Relaxed structures: Fm-3m SrCl2(110) on P-3m1 La2O3(0001)

4 cells of SrCl2(110) on 10 of La2O3(0001), with [001] along [1-100]; the film is strained by −0.4% and −2.4% in the plane and +1.3% along its normal. The learned potential PET-MAD placed the film on the substrate, for up to three pairs of terminations. DFT then relaxed up to 6 Å on each side of the interface, with the rest of the substrate held and the rest of the film rigid, and the same atoms of each slab alone.

The interface (64 Cl, 60 La, 90 O and 32 Sr atoms), relaxed in r2SCAN+rVV10:
246
Lattice="0 6.7967 0 -19.6205 0 0 0 0 50.4" pbc="T T F"
O -15.698 2.262 6.95
O -11.774 2.262 6.95
O -7.849 2.262 6.95
O -3.925 2.262 6.95
O -0.001 2.262 6.95
O -17.66 5.66 6.95
O -13.736 5.66 6.95
O -9.812 5.66 6.95
O -5.888 5.66 6.95
O -1.963 5.66 6.95
La -17.661 1.127 7.578
La -13.737 1.127 7.578
La -9.813 1.127 7.578
La -5.889 1.127 7.578
La -1.965 1.127 7.578
La -15.699 4.525 7.578
La -11.775 4.525 7.578
La -7.851 4.525 7.578
La -3.927 4.525 7.578
La -0.003 4.525 7.578
O -19.618 0.007 9.113
O -15.694 0.007 9.113
O -11.77 0.007 9.113
O -7.846 0.007 9.113
O -3.922 0.007 9.113
O -17.656 3.405 9.113
O -13.732 3.405 9.113
O -9.808 3.405 9.113
O -5.883 3.405 9.113
O -1.959 3.405 9.113
La -15.699 2.263 10.607
La -11.775 2.263 10.607
La -7.851 2.263 10.607
La -3.927 2.263 10.607
La -0.003 2.263 10.607
La -17.661 5.662 10.607
La -13.737 5.662 10.607
La -9.813 5.662 10.607
La -5.889 5.662 10.607
La -1.965 5.662 10.607
O -17.656 1.134 11.28
O -13.732 1.134 11.28
O -9.808 1.134 11.28
O -5.884 1.134 11.28
O -1.96 1.134 11.28
O -19.619 4.532 11.28
O -15.694 4.532 11.28
O -11.77 4.532 11.28
O -7.846 4.532 11.28
O -3.922 4.532 11.28
O -15.696 2.266 13.046
O -11.772 2.266 13.046
O -7.848 2.266 13.046
O -3.924 2.266 13.046
O 0 2.266 13.046
O -17.659 5.664 13.046
O -13.734 5.664 13.046
O -9.81 5.664 13.046
O -5.886 5.664 13.046
O -1.962 5.664 13.046
La -17.659 1.133 13.705
La -13.734 1.133 13.705
La -9.81 1.133 13.705
La -5.886 1.133 13.705
La -1.962 1.133 13.705
La -15.696 4.531 13.705
La -11.772 4.531 13.705
La -7.848 4.531 13.705
La -3.924 4.531 13.705
La 0 4.531 13.705
O -15.696 0 15.195
O -11.772 0 15.195
O -7.848 0 15.195
O -3.924 0 15.195
O 0 0 15.195
O -17.659 3.398 15.195
O -13.734 3.398 15.195
O -9.81 3.398 15.195
O -5.886 3.398 15.195
O -1.962 3.398 15.195
La -15.696 2.266 16.686
La -11.772 2.266 16.686
La -7.848 2.266 16.686
La -3.924 2.266 16.686
La 0 2.266 16.686
La -17.659 5.664 16.686
La -13.734 5.664 16.686
La -9.81 5.664 16.686
La -5.886 5.664 16.686
La -1.962 5.664 16.686
O -17.659 1.133 17.344
O -13.734 1.133 17.344
O -9.81 1.133 17.344
O -5.886 1.133 17.344
O -1.962 1.133 17.344
O -15.696 4.531 17.344
O -11.772 4.531 17.344
O -7.848 4.531 17.344
O -3.924 4.531 17.344
O 0 4.531 17.344
O -19.614 2.297 19.071
O -15.699 2.29 19.064
O -11.778 2.3 19.072
O -9.893 5.619 19.102
O -1.881 5.619 19.098
O -5.886 5.706 19.107
O -7.801 2.277 19.211
O -3.971 2.278 19.218
O -17.648 5.634 19.325
O -13.743 5.635 19.325
La -9.827 1.119 19.768
La -5.887 1.099 19.83
La -1.944 1.117 19.769
La -17.661 1.195 19.797
La -13.733 1.197 19.797
La -11.775 4.463 19.842
La 0.002 4.463 19.836
La -7.873 4.602 19.778
La -3.9 4.604 19.779
La -15.694 4.438 19.876
O -8.193 6.692 21.181
O -3.578 6.69 21.179
O -17.654 3.135 21.266
O -13.756 3.139 21.255
O -9.792 3.259 21.283
O -1.967 3.262 21.284
O -11.735 0.341 21.428
O -0.035 0.326 21.426
O -5.889 3.753 21.36
O -15.692 0.374 21.464
O -5.884 1.061 22.476
La -7.814 2.409 22.558
La -3.954 2.407 22.551
La -17.663 5.86 22.726
La -13.735 5.864 22.726
O -15.697 4.648 22.84
La -9.785 5.795 22.843
La -15.697 2.335 22.874
La -11.658 2.328 22.856
La -0.108 2.332 22.853
O -11.852 4.62 22.932
La -1.984 5.794 22.85
O -19.541 4.621 22.969
La -5.886 5.584 22.961
O -7.956 4.584 23.41
O -3.816 4.581 23.405
O -9.401 1.197 23.711
O -2.376 1.196 23.71
O -17.805 1.196 23.763
O -13.591 1.201 23.763
Cl -5.887 2.776 25.323
Cl -15.699 6.176 25.813
Cl -15.701 2.9 25.921
Cl -11.027 2.884 25.902
Cl -0.754 2.883 25.904
Cl -10.953 6.196 25.87
Cl -0.834 6.198 25.88
Cl -5.892 6.321 25.916
Sr -8.592 1.176 25.994
Sr -3.19 1.181 25.993
Sr -18.026 1.148 26.154
Sr -13.378 1.151 26.154
Cl -8.309 2.91 28.345
Cl -3.473 2.911 28.347
Sr -5.89 4.623 28.317
Sr -15.701 4.585 28.414
Sr -10.824 4.576 28.375
Sr -0.959 4.575 28.375
Cl -8.388 6.29 28.428
Cl -3.396 6.291 28.428
Cl -18.121 2.896 28.51
Cl -13.28 2.897 28.51
Cl -18.13 6.249 28.511
Cl -13.271 6.25 28.511
Sr -18.154 1.198 30.908
Sr -13.249 1.198 30.908
Sr -8.344 1.198 30.908
Sr -3.439 1.198 30.908
Cl -15.701 2.905 30.908
Cl -10.796 2.905 30.908
Cl -5.891 2.905 30.908
Cl -0.986 2.905 30.908
Cl -15.701 6.287 30.908
Cl -10.796 6.287 30.908
Cl -5.891 6.287 30.908
Cl -0.986 6.287 30.908
Cl -18.154 2.889 33.4
Cl -13.249 2.889 33.4
Cl -8.344 2.889 33.4
Cl -3.438 2.889 33.4
Sr -15.701 4.596 33.4
Sr -10.796 4.596 33.4
Sr -5.891 4.596 33.4
Sr -0.986 4.596 33.4
Cl -18.154 6.303 33.4
Cl -13.249 6.303 33.4
Cl -8.344 6.303 33.4
Cl -3.438 6.303 33.4
Sr -18.154 1.198 35.893
Sr -13.249 1.198 35.893
Sr -8.344 1.198 35.893
Sr -3.439 1.198 35.893
Cl -15.701 2.905 35.893
Cl -10.796 2.905 35.893
Cl -5.891 2.905 35.893
Cl -0.986 2.905 35.893
Cl -15.701 6.287 35.893
Cl -10.796 6.287 35.893
Cl -5.891 6.287 35.893
Cl -0.986 6.287 35.893
Cl -18.154 2.889 38.385
Cl -13.249 2.889 38.385
Cl -8.344 2.889 38.385
Cl -3.438 2.889 38.385
Sr -15.701 4.596 38.385
Sr -10.796 4.596 38.385
Sr -5.891 4.596 38.385
Sr -0.986 4.596 38.385
Cl -18.154 6.303 38.385
Cl -13.249 6.303 38.385
Cl -8.344 6.303 38.385
Cl -3.438 6.303 38.385
Cl -15.704 2.888 40.835
Cl -10.799 2.888 40.835
Cl -5.893 2.888 40.835
Cl -0.988 2.888 40.835
Cl -15.703 6.308 40.833
Cl -10.798 6.308 40.833
Cl -5.893 6.308 40.833
Cl -0.988 6.308 40.833
Sr -18.156 1.2 40.982
Sr -13.251 1.2 40.982
Sr -8.346 1.2 40.982
Sr -3.441 1.2 40.982
Sr -15.705 4.598 43.131
Sr -10.8 4.598 43.131
Sr -5.895 4.598 43.131
Sr -0.99 4.598 43.131
Cl -18.155 2.925 43.447
Cl -13.25 2.925 43.447
Cl -8.345 2.925 43.447
Cl -3.44 2.925 43.447
Cl -18.156 6.271 43.442
Cl -13.251 6.271 43.442
Cl -8.345 6.271 43.442
Cl -3.44 6.271 43.442

The strained slab of Fm-3m SrCl2(110) alone (64 Cl and 32 Sr atoms), relaxed in r2SCAN+rVV10:
96
Lattice="0 6.7967 0 -19.6205 0 0 0 0 30.72" pbc="T T F"
Cl -15.703 2.907 6.568
Cl -10.799 2.908 6.567
Cl -5.894 2.908 6.569
Cl -0.988 2.906 6.568
Cl -15.703 6.364 6.563
Cl -10.799 6.364 6.563
Cl -5.894 6.365 6.564
Cl -0.988 6.365 6.563
Sr -18.157 1.238 6.87
Sr -13.253 1.238 6.87
Sr -8.349 1.238 6.871
Sr -3.442 1.238 6.871
Sr -15.703 4.638 9.021
Sr -10.8 4.638 9.02
Sr -5.893 4.639 9.021
Sr -0.987 4.638 9.02
Cl -18.154 2.951 9.168
Cl -13.252 2.951 9.168
Cl -8.345 2.954 9.167
Cl -3.44 2.954 9.168
Cl -18.155 6.323 9.167
Cl -13.251 6.323 9.167
Cl -8.346 6.321 9.167
Cl -3.439 6.321 9.167
Sr -18.154 1.238 11.618
Sr -13.249 1.238 11.618
Sr -8.344 1.238 11.618
Sr -3.439 1.238 11.618
Cl -15.702 2.946 11.618
Cl -10.796 2.946 11.618
Cl -5.891 2.946 11.618
Cl -0.986 2.946 11.618
Cl -15.702 6.328 11.618
Cl -10.796 6.328 11.618
Cl -5.891 6.328 11.618
Cl -0.986 6.328 11.618
Cl -18.154 2.929 14.11
Cl -13.249 2.929 14.11
Cl -8.344 2.929 14.11
Cl -3.439 2.929 14.11
Sr -15.702 4.637 14.11
Sr -10.797 4.637 14.11
Sr -5.892 4.637 14.11
Sr -0.987 4.637 14.11
Cl -18.154 6.344 14.11
Cl -13.249 6.344 14.11
Cl -8.344 6.344 14.11
Cl -3.439 6.344 14.11
Sr -18.154 1.238 16.603
Sr -13.249 1.238 16.603
Sr -8.344 1.238 16.603
Sr -3.439 1.238 16.603
Cl -15.702 2.946 16.603
Cl -10.796 2.946 16.603
Cl -5.891 2.946 16.603
Cl -0.986 2.946 16.603
Cl -15.702 6.328 16.603
Cl -10.796 6.328 16.603
Cl -5.891 6.328 16.603
Cl -0.986 6.328 16.603
Cl -18.154 2.929 19.095
Cl -13.249 2.929 19.095
Cl -8.344 2.929 19.095
Cl -3.439 2.929 19.095
Sr -15.702 4.637 19.095
Sr -10.797 4.637 19.095
Sr -5.892 4.637 19.095
Sr -0.987 4.637 19.095
Cl -18.154 6.344 19.095
Cl -13.249 6.344 19.095
Cl -8.344 6.344 19.095
Cl -3.439 6.344 19.095
Cl -15.704 2.928 21.545
Cl -10.799 2.928 21.545
Cl -5.894 2.928 21.545
Cl -0.989 2.928 21.545
Cl -15.703 6.348 21.543
Cl -10.798 6.348 21.543
Cl -5.893 6.348 21.543
Cl -0.988 6.348 21.543
Sr -18.156 1.241 21.692
Sr -13.251 1.241 21.692
Sr -8.346 1.241 21.692
Sr -3.441 1.241 21.692
Sr -15.706 4.639 23.841
Sr -10.8 4.639 23.841
Sr -5.895 4.639 23.841
Sr -0.99 4.639 23.841
Cl -18.156 2.966 24.157
Cl -13.251 2.966 24.157
Cl -8.345 2.966 24.157
Cl -3.44 2.966 24.157
Cl -18.156 6.312 24.152
Cl -13.251 6.312 24.152
Cl -8.346 6.312 24.152
Cl -3.441 6.312 24.152
